Relaxed surfaces of MnCo4Sn6 (Cm)

Miller indices refer to the conventional cell with roughly a = 9.4 Å, b = 9.3 Å, c = 6.6 Å, beta = 134.9°. A slab's termination, or an adsorbate's site, needn't be the most stable one. Unless it was free, the lattice is the bulk crystal's, which may come from another functional.

A (10-1) slab (16 Co, 4 Mn and 24 Sn atoms, net moment 0.6 μB), relaxed in RPBE with the first 22 atoms held:
44
Lattice="6.7062 0 0 0 9.3953 0 0 0 27.092" pbc="T T F"
Mn 3.399 4.698 10.487
Sn 5.741 0 11.027
Co 3.656 1.618 11.155
Co 3.656 7.777 11.155
Co 1.529 0 11.387
Sn 1.524 2.388 12.332
Sn 1.524 7.007 12.332
Co 0.452 4.698 12.416
Sn 5.056 3.14 12.575
Sn 5.056 6.255 12.575
Sn 3.562 0 13.259
Mn 0.064 0 13.833
Sn 2.406 4.698 14.373
Co 0.32 3.08 14.502
Co 0.32 6.316 14.502
Co 4.9 4.698 14.734
Sn 4.895 2.31 15.678
Sn 4.895 7.085 15.678
Co 3.823 0 15.762
Sn 1.72 1.557 15.921
Sn 1.72 7.838 15.921
Sn 0.226 4.698 16.605
Sn 2.376 4.698 7.529
Co 0.231 3.339 7.988
Co 0.231 6.056 7.988
Mn 6.14 0 8.089
Co 4.803 4.698 8.306
Sn 4.683 2.292 8.673
Sn 4.683 7.103 8.673
Sn 1.703 1.582 9.069
Sn 1.703 7.814 9.069
Co 3.803 0 9.238
Sn 0.113 4.698 10.037
Mn 3.169 4.698 17.366
Sn 5.874 0 17.925
Co 3.769 1.501 17.861
Co 3.769 7.895 17.861
Co 1.65 0 18.039
Sn 5.141 3.206 19.05
Co 0.513 4.698 19.038
Sn 5.141 6.189 19.05
Sn 1.667 2.456 19.075
Sn 1.667 6.939 19.075
Sn 3.454 0 20.153

A (10-1) slab (16 Co, 4 Mn and 24 Sn atoms, net moment 0.5 μB), relaxed in RPBE with the first 32 atoms held:
44
Lattice="6.7062 0 0 0 9.3953 0 0 0 27.092" pbc="T T F"
Sn 2.376 4.698 6.279
Co 0.231 3.339 6.738
Co 0.231 6.056 6.738
Mn 6.14 0 6.839
Co 4.803 4.698 7.056
Sn 4.683 2.292 7.423
Sn 4.683 7.103 7.423
Sn 1.703 1.582 7.819
Sn 1.703 7.814 7.819
Co 3.803 0 7.988
Sn 0.113 4.698 8.787
Mn 3.399 4.698 9.237
Sn 5.741 0 9.777
Co 3.656 1.618 9.905
Co 3.656 7.777 9.905
Co 1.529 0 10.137
Sn 1.524 2.388 11.082
Sn 1.524 7.007 11.082
Co 0.452 4.698 11.166
Sn 5.056 3.14 11.325
Sn 5.056 6.255 11.325
Sn 3.562 0 12.009
Mn 0.064 0 12.583
Sn 2.406 4.698 13.123
Co 0.32 3.08 13.252
Co 0.32 6.316 13.252
Co 4.9 4.698 13.484
Sn 4.895 2.31 14.428
Sn 4.895 7.085 14.428
Co 3.823 0 14.512
Sn 1.72 1.557 14.671
Sn 1.72 7.838 14.671
Sn 0.185 4.698 15.294
Mn 3.051 4.698 16.231
Co 3.766 1.494 16.612
Co 3.766 7.901 16.612
Sn 5.871 0 16.673
Co 1.644 0 16.79
Co 0.538 4.698 17.728
Sn 1.651 2.439 17.823
Sn 5.144 3.214 17.773
Sn 5.144 6.181 17.773
Sn 1.651 6.957 17.823
Sn 3.457 0 18.905

A (10-1) slab (16 Co, 4 Mn and 24 Sn atoms, net moment 0.6 μB), relaxed in RPBE with the first 32 atoms held:
44
Lattice="6.7062 0 0 0 9.3953 0 0 0 27.092" pbc="T T F"
Sn 3.454 0 5.689
Sn 1.667 2.456 6.767
Sn 5.141 3.206 6.792
Co 0.513 4.698 6.804
Sn 5.141 6.189 6.792
Sn 1.667 6.939 6.767
Co 1.65 0 7.803
Sn 5.874 0 7.917
Co 3.769 1.501 7.981
Co 3.769 7.895 7.981
Mn 3.169 4.698 8.476
Sn 0.226 4.698 9.237
Sn 1.72 1.557 9.921
Sn 1.72 7.838 9.921
Co 3.823 0 10.08
Sn 4.895 2.31 10.164
Sn 4.895 7.085 10.164
Co 4.9 4.698 11.108
Co 0.32 3.08 11.34
Co 0.32 6.316 11.34
Sn 2.406 4.698 11.469
Mn 0.064 0 12.009
Sn 3.562 0 12.583
Sn 5.056 3.14 13.267
Sn 5.056 6.255 13.267
Co 0.452 4.698 13.426
Sn 1.524 2.388 13.51
Sn 1.524 7.007 13.51
Co 1.529 0 14.455
Co 3.656 1.618 14.687
Co 3.656 7.777 14.687
Sn 5.741 0 14.815
Mn 3.497 4.698 15.453
Sn 0.158 4.698 15.815
Co 3.836 0 16.616
Sn 1.736 1.587 16.771
Sn 1.736 7.808 16.771
Sn 4.716 2.291 17.189
Sn 4.716 7.104 17.189
Co 4.848 4.698 17.583
Mn 6.185 0 17.739
Co 0.27 3.341 17.865
Co 0.27 6.055 17.865
Sn 2.409 4.698 18.354

A (10-1) slab with H added as an adsorbate (16 Co, 1 H, 4 Mn and 24 Sn atoms, net moment 0.2 μB), relaxed in RPBE with the first 32 atoms held:
45
Lattice="6.7062 0 0 0 9.3953 0 0 0 27.092" pbc="T T F"
Sn 3.454 0 5.689
Sn 1.667 2.456 6.767
Sn 5.141 3.206 6.792
Co 0.513 4.698 6.804
Sn 5.141 6.189 6.792
Sn 1.667 6.939 6.767
Co 1.65 0 7.803
Sn 5.874 0 7.917
Co 3.769 1.501 7.981
Co 3.769 7.895 7.981
Mn 3.169 4.698 8.476
Sn 0.226 4.698 9.237
Sn 1.72 1.557 9.921
Sn 1.72 7.838 9.921
Co 3.823 0 10.08
Sn 4.895 2.31 10.164
Sn 4.895 7.085 10.164
Co 4.9 4.698 11.108
Co 0.32 3.08 11.34
Co 0.32 6.316 11.34
Sn 2.406 4.698 11.469
Mn 0.064 0 12.009
Sn 3.562 0 12.583
Sn 5.056 3.14 13.267
Sn 5.056 6.255 13.267
Co 0.452 4.698 13.426
Sn 1.524 2.388 13.51
Sn 1.524 7.007 13.51
Co 1.529 0 14.455
Co 3.656 1.618 14.687
Co 3.656 7.777 14.687
Sn 5.741 0 14.815
Mn 3.492 5.279 15.557
Sn 0.185 4.758 15.81
Co 3.891 0.067 16.661
Sn 1.769 1.621 16.728
Sn 1.793 7.858 16.811
Sn 4.686 2.491 16.972
Sn 4.857 7.282 17.437
Co 4.898 4.834 17.631
Mn 6.182 0.334 17.783
Co 0.284 3.348 17.858
Co 0.384 6.021 17.914
Sn 2.498 4.678 18.379
H 6.252 4.695 18.683

A (10-1) slab (16 Co, 4 Mn and 24 Sn atoms, net moment 0.2 μB), relaxed in RPBE with the first 32 atoms held:
44
Lattice="6.7062 0 0 0 9.3953 0 0 0 27.092" pbc="T T F"
Sn 3.454 0 5.689
Sn 1.667 2.456 6.767
Sn 5.141 3.206 6.792
Co 0.513 4.698 6.804
Sn 5.141 6.189 6.792
Sn 1.667 6.939 6.767
Co 1.65 0 7.803
Sn 5.874 0 7.917
Co 3.769 1.501 7.981
Co 3.769 7.895 7.981
Mn 3.169 4.698 8.476
Sn 0.226 4.698 9.237
Sn 1.72 1.557 9.921
Sn 1.72 7.838 9.921
Co 3.823 0 10.08
Sn 4.895 2.31 10.164
Sn 4.895 7.085 10.164
Co 4.9 4.698 11.108
Co 0.32 3.08 11.34
Co 0.32 6.316 11.34
Sn 2.406 4.698 11.469
Mn 0.064 0 12.009
Sn 3.562 0 12.583
Sn 5.056 3.14 13.267
Sn 5.056 6.255 13.267
Co 0.452 4.698 13.426
Sn 1.524 2.388 13.51
Sn 1.524 7.007 13.51
Co 1.529 0 14.455
Co 3.656 1.618 14.687
Co 3.656 7.777 14.687
Sn 5.741 0 14.815
Mn 3.457 5.302 15.598
Sn 0.174 4.756 15.818
Co 3.901 0.068 16.649
Sn 1.777 1.633 16.717
Sn 1.797 7.86 16.799
Sn 4.674 2.485 16.999
Sn 4.844 7.298 17.487
Co 4.914 4.841 17.612
Mn 6.219 0.338 17.754
Co 0.268 3.327 17.846
Co 0.365 6.042 17.915
Sn 2.465 4.668 18.408

A (10-1) slab with N added as an adsorbate (16 Co, 4 Mn, 1 N and 24 Sn atoms, net moment 0.2 μB), relaxed in RPBE with the first 32 atoms held:
45
Lattice="6.7062 0 0 0 9.3953 0 0 0 27.092" pbc="T T F"
Sn 3.454 0 5.689
Sn 1.667 2.456 6.767
Sn 5.141 3.206 6.792
Co 0.513 4.698 6.804
Sn 5.141 6.189 6.792
Sn 1.667 6.939 6.767
Co 1.65 0 7.803
Sn 5.874 0 7.917
Co 3.769 1.501 7.981
Co 3.769 7.895 7.981
Mn 3.169 4.698 8.476
Sn 0.226 4.698 9.237
Sn 1.72 1.557 9.921
Sn 1.72 7.838 9.921
Co 3.823 0 10.08
Sn 4.895 2.31 10.164
Sn 4.895 7.085 10.164
Co 4.9 4.698 11.108
Co 0.32 3.08 11.34
Co 0.32 6.316 11.34
Sn 2.406 4.698 11.469
Mn 0.064 0 12.009
Sn 3.562 0 12.583
Sn 5.056 3.14 13.267
Sn 5.056 6.255 13.267
Co 0.452 4.698 13.426
Sn 1.524 2.388 13.51
Sn 1.524 7.007 13.51
Co 1.529 0 14.455
Co 3.656 1.618 14.687
Co 3.656 7.777 14.687
Sn 5.741 0 14.815
Mn 3.368 4.698 15.344
Sn 0.309 4.698 15.832
Co 3.817 0 16.644
Sn 1.687 1.555 16.793
Sn 1.687 7.84 16.793
Sn 4.699 2.35 16.988
Sn 4.699 7.045 16.988
Mn 6.066 0 17.818
Co 4.831 4.698 17.781
Co 0.226 3.386 17.971
Co 0.226 6.009 17.971
Sn 2.466 4.698 18.473
N 6.186 4.698 18.912

A (10-1) slab (16 Co, 4 Mn and 24 Sn atoms, net moment 0.7 μB), relaxed in RPBE with the first 32 atoms held:
44
Lattice="6.7062 0 0 0 9.3953 0 0 0 27.092" pbc="T T F"
Sn 3.454 0 5.689
Sn 1.667 2.456 6.767
Sn 5.141 3.206 6.792
Co 0.513 4.698 6.804
Sn 5.141 6.189 6.792
Sn 1.667 6.939 6.767
Co 1.65 0 7.803
Sn 5.874 0 7.917
Co 3.769 1.501 7.981
Co 3.769 7.895 7.981
Mn 3.169 4.698 8.476
Sn 0.226 4.698 9.237
Sn 1.72 1.557 9.921
Sn 1.72 7.838 9.921
Co 3.823 0 10.08
Sn 4.895 2.31 10.164
Sn 4.895 7.085 10.164
Co 4.9 4.698 11.108
Co 0.32 3.08 11.34
Co 0.32 6.316 11.34
Sn 2.406 4.698 11.469
Mn 0.064 0 12.009
Sn 3.562 0 12.583
Sn 5.056 3.14 13.267
Sn 5.056 6.255 13.267
Co 0.452 4.698 13.426
Sn 1.524 2.388 13.51
Sn 1.524 7.007 13.51
Co 1.529 0 14.455
Co 3.656 1.618 14.687
Co 3.656 7.777 14.687
Sn 5.741 0 14.815
Mn 3.507 4.698 15.461
Sn 0.15 4.698 15.816
Co 3.84 0 16.614
Sn 1.742 1.589 16.767
Sn 1.742 7.806 16.767
Sn 4.721 2.29 17.195
Sn 4.721 7.106 17.195
Co 4.855 4.698 17.591
Mn 6.195 0 17.729
Co 0.275 3.337 17.868
Co 0.275 6.058 17.868
Sn 2.414 4.698 18.351
